Relaxed structures: AlP0.25Sb0.75/AlAs0.5Sb0.5 on InP(001)

Each layer is strained to the substrate's lattice, and an alloy is one quasirandom cell.

A superlattice of the two layers (Al48As14P6Sb28), relaxed in r2SCAN:
96
Lattice="8.3226 0 0 0 8.3226 0 0 0 36.0156" pbc="T T T"
Al 0.013 4.165 0.526
Al 0.108 0.009 0.704
Al 4.15 4.021 0.657
Al 4.021 0.119 0.831
Sb 6.273 0.039 2.236
P 2.018 0.057 2.2
Sb 2.032 4.14 2.202
Sb 6.292 4.114 2.186
Al 2.062 6.408 3.597
Al 1.916 1.954 3.717
Al 6.24 6.228 3.745
Al 6.425 2.084 3.867
Sb 4.136 2.067 5.199
P 0.045 2.054 5.255
Sb 0.032 6.253 5.296
Sb 4.113 6.263 5.282
Al 0.004 0.172 6.736
Al 0.028 3.975 6.714
Al 4.136 4.119 6.835
Al 4.162 0.048 6.859
Sb 2.05 0.091 8.401
Sb 6.276 0.091 8.4
Sb 2.048 4.061 8.406
Sb 6.272 4.071 8.401
Al 2.056 6.237 9.845
Al 6.264 6.26 9.883
Al 2.078 2.075 10.146
Al 6.239 2.054 10.17
P 0.024 2.05 11.459
P 4.13 2.048 11.461
Sb 0.023 6.266 11.476
Sb 4.135 6.264 11.464
Al 0.006 3.997 12.834
Al 0.14 0.161 12.947
Al 4.151 3.981 12.86
Al 4.005 0.177 12.972
P 2.052 0.114 14.426
Sb 6.251 0.088 14.394
Sb 6.258 4.066 14.45
Sb 2.062 4.107 14.456
Al 2.07 6.426 15.777
Al 6.24 6.268 15.889
Al 1.947 1.954 16.009
Al 6.39 2.039 16.135
Sb 0.023 6.28 17.449
P 0.029 2.022 17.494
Sb 4.143 2.037 17.524
Sb 4.133 6.3 17.455
Al 8.283 4.004 18.858
Al 0.001 0.135 18.986
Al 4.236 4.179 19.025
Al 4.162 8.318 19.157
As 6.296 0.032 20.438
As 6.309 4.126 20.383
As 2.029 0.043 20.457
Sb 2.042 4.139 20.488
Al 6.364 6.237 21.755
Al 6.261 2.081 21.853
Al 1.947 6.373 21.899
Al 2.074 1.969 21.995
As 4.21 2.033 23.293
As 8.284 2.05 23.313
Sb 4.198 6.268 23.303
As 8.27 6.282 23.325
Al 8.311 4.159 24.642
Al 4.168 4.029 24.736
Al 8.218 0.013 24.752
Al 4.286 0.112 24.846
Sb 2.058 0.037 26.303
As 6.285 0.052 26.289
Sb 2.045 4.115 26.296
Sb 6.273 4.132 26.305
Al 6.247 6.374 27.723
Al 6.351 1.97 27.846
Al 2.086 6.234 27.856
Al 1.951 2.078 27.977
As 8.264 2.038 29.412
Sb 4.199 2.051 29.397
Sb 4.216 6.278 29.403
Sb 8.276 6.265 29.398
Al 8.31 0.099 30.949
Al 8.182 4.044 30.855
Al 4.323 4.159 30.965
Al 4.166 0.01 31.057
Sb 2.057 4.138 32.33
As 2.043 0.041 32.368
As 6.274 0.031 32.394
As 6.29 4.127 32.465
Al 1.97 6.344 33.779
Al 6.349 6.285 33.778
Al 2.074 1.995 33.874
Al 6.251 2.033 33.868
As 0.014 2.033 35.255
As 4.145 2.014 35.253
As 0.012 6.3 35.254
Sb 4.147 6.284 35.285
